Relaxed structures: P4/mmm NbRu(101) on I4/mmm PbF4(001)

4 cells of NbRu(101) on 3 of PbF4(001), with [010] along [110]; the film is strained by −0.4% and −0.4% in the plane and +0.6% along its normal. The learned potential PET-MAD placed the film on the substrate, for up to three pairs of terminations. DFT then relaxed up to 6 Å on each side of the interface, with the rest of the substrate held and the rest of the film rigid, and the same atoms of each slab alone.

The interface (60 F, 24 Nb, 15 Pb and 24 Ru atoms), relaxed in r2SCAN+rVV10:
123
Lattice="4.2807 4.2807 0 -8.5613 4.2807 0 0 0 46.08" pbc="T T F"
F -4.291 4.284 6.797
F -0.01 4.284 6.797
F 4.27 4.284 6.797
F -0.007 2.141 8.711
F -6.426 4.276 8.711
F -2.145 4.276 8.711
F 2.136 4.276 8.711
F -4.288 6.422 8.711
F -0.007 6.422 8.711
Pb -4.285 4.282 8.753
Pb -0.004 4.282 8.753
Pb 4.277 4.282 8.753
F 0.001 0.005 10.723
F -4.28 4.285 10.723
F 0.001 4.285 10.723
F -2.139 2.143 10.774
F 2.142 2.143 10.774
F -2.139 6.423 10.774
F -4.281 2.14 12.747
Pb -2.14 2.14 12.747
F 0 2.14 12.747
Pb 2.14 2.14 12.747
F -6.421 4.281 12.747
F -2.14 4.281 12.747
F 2.14 4.281 12.747
F -4.281 6.421 12.747
Pb -2.14 6.421 12.747
F 0 0 14.611
F -4.281 4.281 14.611
F 0 4.281 14.611
F -2.14 2.14 14.728
F 2.14 2.14 14.728
F -2.14 6.421 14.728
Pb 0 0 16.593
F -4.281 2.14 16.593
F 0 2.14 16.593
F -6.421 4.281 16.593
Pb -4.281 4.281 16.593
F -2.14 4.281 16.593
Pb 0 4.281 16.593
F 2.14 4.281 16.593
F -4.281 6.421 16.593
F -2.14 2.14 18.457
F 2.14 2.14 18.457
F -2.14 6.421 18.457
F 0 0 18.574
F -4.281 4.281 18.574
F 0 4.281 18.574
F -4.281 2.14 20.438
Pb -2.14 2.14 20.438
F 0 2.14 20.438
Pb 2.14 2.14 20.438
F -6.421 4.281 20.438
F -2.14 4.281 20.438
F 2.14 4.281 20.438
F -4.281 6.421 20.438
Pb -2.14 6.421 20.438
F -2.122 2.219 22.653
F 2.1 2.162 22.696
F -2.096 6.393 22.678
F -0.025 0.029 22.754
F -4.376 4.374 22.901
F 0.157 4.285 23.246
Pb -4.296 6.499 23.782
Pb 0.058 2.042 23.885
Pb -4.269 2.241 23.855
F -6.377 6.17 25.529
F -8.064 4.324 25.553
F -3.394 3.666 25.978
F -1.359 5.752 25.988
F -0.914 3.258 26.429
F 1.117 5.494 26.386
F -3.922 6.205 26.546
F -5.956 4.043 26.639
F 2.956 3.665 26.732
Nb -5.906 5.977 27.502
Nb -3.629 8.213 27.51
Nb -2.735 2.945 27.699
Nb -0.616 5.07 27.701
Ru 0.057 2.264 28.094
Ru 1.982 4.621 28.178
Ru -5.199 3.26 28.419
Ru -3.086 5.415 28.379
Ru -7.024 5.072 29.939
Ru -4.92 7.247 29.909
Nb -1.053 1.255 30.115
Nb 1.064 3.377 30.114
Ru -1.59 3.916 30.229
Ru 0.549 6.056 30.271
Nb -4.375 4.585 30.398
Nb -2.248 6.706 30.395
Ru 0.105 2.213 32.406
Nb -2.509 2.691 32.423
Ru 2.248 4.351 32.409
Nb -0.367 4.834 32.423
Nb -5.744 5.92 32.366
Nb -3.598 8.063 32.367
Ru -5.097 3.14 32.685
Ru -2.955 5.279 32.674
Nb -0.809 0.993 34.733
Nb 1.331 3.134 34.733
Ru -1.344 3.669 34.733
Nb -4.02 4.204 34.733
Ru -6.695 4.739 34.733
Ru 0.796 5.809 34.733
Nb -1.879 6.344 34.733
Ru -4.555 6.879 34.733
Nb -2.356 2.549 36.986
Nb -0.216 4.689 36.986
Nb -5.566 5.759 36.986
Nb -3.426 7.899 36.986
Ru 0.329 2.002 37.078
Ru -5.022 3.072 37.078
Ru 2.47 4.142 37.078
Ru -2.881 5.212 37.078
Ru -1.277 3.605 39.067
Ru -6.628 4.675 39.067
Ru 0.864 5.745 39.067
Ru -4.487 6.815 39.067
Nb -0.746 0.946 39.307
Nb 1.394 3.086 39.307
Nb -3.957 4.157 39.307
Nb -1.817 6.297 39.307

The strained slab of P4/mmm NbRu(101) alone (24 Nb and 24 Ru atoms), relaxed in r2SCAN+rVV10:
48
Lattice="4.2807 4.2807 0 -8.5613 4.2807 0 0 0 25.6" pbc="T T F"
Nb -2.754 2.981 7.07
Nb -0.614 5.121 7.07
Nb -5.966 6.192 7.07
Nb -3.825 8.332 7.07
Ru -0.087 2.459 7.317
Ru -5.438 3.529 7.316
Ru 2.053 4.599 7.317
Ru -3.298 5.67 7.316
Ru -3.86 1.942 9.253
Ru -1.72 4.082 9.253
Ru -7.07 5.152 9.253
Ru -4.93 7.293 9.253
Nb -1.147 1.379 9.45
Nb 0.993 3.519 9.45
Nb -4.358 4.589 9.448
Nb -2.218 6.73 9.448
Nb -2.43 2.634 11.575
Nb -0.29 4.774 11.575
Nb -5.64 5.844 11.575
Nb -3.5 7.985 11.575
Ru 0.285 2.06 11.832
Ru -5.066 3.13 11.832
Ru 2.426 4.2 11.832
Ru -2.926 5.271 11.832
Nb -0.756 0.956 13.943
Nb 1.385 3.096 13.943
Ru -1.291 3.631 13.943
Nb -3.966 4.166 13.943
Ru -6.641 4.701 13.943
Ru 0.85 5.771 13.943
Nb -1.826 6.306 13.943
Ru -4.501 6.842 13.943
Nb -2.302 2.511 16.195
Nb -0.162 4.651 16.195
Nb -5.513 5.721 16.195
Nb -3.373 7.862 16.195
Ru 0.383 1.964 16.287
Ru -4.968 3.034 16.287
Ru 2.523 4.104 16.287
Ru -2.828 5.174 16.287
Ru -1.223 3.567 18.276
Ru -6.574 4.637 18.276
Ru 0.917 5.707 18.276
Ru -4.434 6.778 18.276
Nb -0.693 0.908 18.517
Nb 1.448 3.049 18.517
Nb -3.903 4.119 18.517
Nb -1.763 6.259 18.517
